Relaxed structures: Hf3Rh2In3

In Hf3Rh2In3, a fraction x of the Hf atoms was replaced by Sc. Every composition used one cell of 16 atoms with 6 of these sites, and the atoms and the lattice relaxed.

Hf3Rh2In3 (P-62m), relaxed in r2SCAN (VASP):
{"group": "P-62m", "cell": {"a": 7.418, "c": 3.277}, "sites": [["Hf", "3f", 0, 0.577, 0], ["In", "3g", 0, 0.2323, 0.5], ["Rh", "2d", "1/3", "2/3", 0.5]]}

Hf3Rh2In3 (P-62m), relaxed in PBEsol (VASP):
{"group": "P-62m", "cell": {"a": 7.366, "c": 3.257}, "sites": [["Hf", "3f", 0, 0.5781, 0], ["In", "3g", 0, 0.2328, 0.5], ["Rh", "2d", "1/3", "2/3", 0.5]]}

Hf2ScRh2In3 (Ama2), relaxed in PBEsol (VASP):
{"group": "Ama2", "cell": {"a": 6.531, "b": 12.706, "c": 7.395}, "sites": [["Hf", "4b", 0.25, 0.0004, 0.5766], ["Hf", "4b", 0.25, 0.2885, 0.7123], ["In", "4a", 0, 0, 0.2326], ["In", "8c", 0.0027, 0.3827, 0.3831], ["Rh", "8c", 0.0002, 0.3344, 0.001], ["Sc", "4b", 0.25, 0.2099, 0.2103]]}

Hf3Sc3Rh4In6 (Amm2), relaxed in PBEsol (VASP):
{"group": "Amm2", "cell": {"a": 6.53, "b": 12.762, "c": 7.366}, "sites": [["Hf", "2b", 0.5, 0, 0.5757], ["Hf", "4d", 0, 0.2122, 0.2112], ["In", "4c", 0.2468, 0, 0.234], ["In", "8f", 0.2523, 0.1171, 0.883], ["Rh", "8f", 0.248, 0.1666, 0.5], ["Sc", "2a", 0, 0, 0.58], ["Sc", "4e", 0.5, 0.2098, 0.211]]}

HfSc5Rh4In6 (Amm2), relaxed in PBEsol (VASP):
{"group": "Amm2", "cell": {"a": 6.521, "b": 12.724, "c": 7.411}, "sites": [["Hf", "2a", 0, 0, 0.5756], ["In", "4c", 0.252, 0, 0.2336], ["In", "8f", 0.2486, 0.1177, 0.8824], ["Rh", "8f", 0.2479, 0.1651, 0.5012], ["Sc", "2b", 0.5, 0, 0.5794], ["Sc", "4d", 0, 0.2095, 0.2113], ["Sc", "4e", 0.5, 0.2101, 0.2105]]}

Sc3Rh2In3 (P-62m), relaxed in r2SCAN (VASP):
{"group": "P-62m", "cell": {"a": 7.452, "c": 3.288}, "sites": [["In", "3g", 0, 0.235, 0.5], ["Rh", "2d", "1/3", "2/3", 0.5], ["Sc", "3f", 0, 0.5792, 0]]}

Sc3Rh2In3 (P-62m), relaxed in PBEsol (VASP):
{"group": "P-62m", "cell": {"a": 7.389, "c": 3.251}, "sites": [["In", "3g", 0, 0.7644, 0.5], ["Rh", "2d", "1/3", "2/3", 0.5], ["Sc", "3f", 0, 0.4198, 0]]}
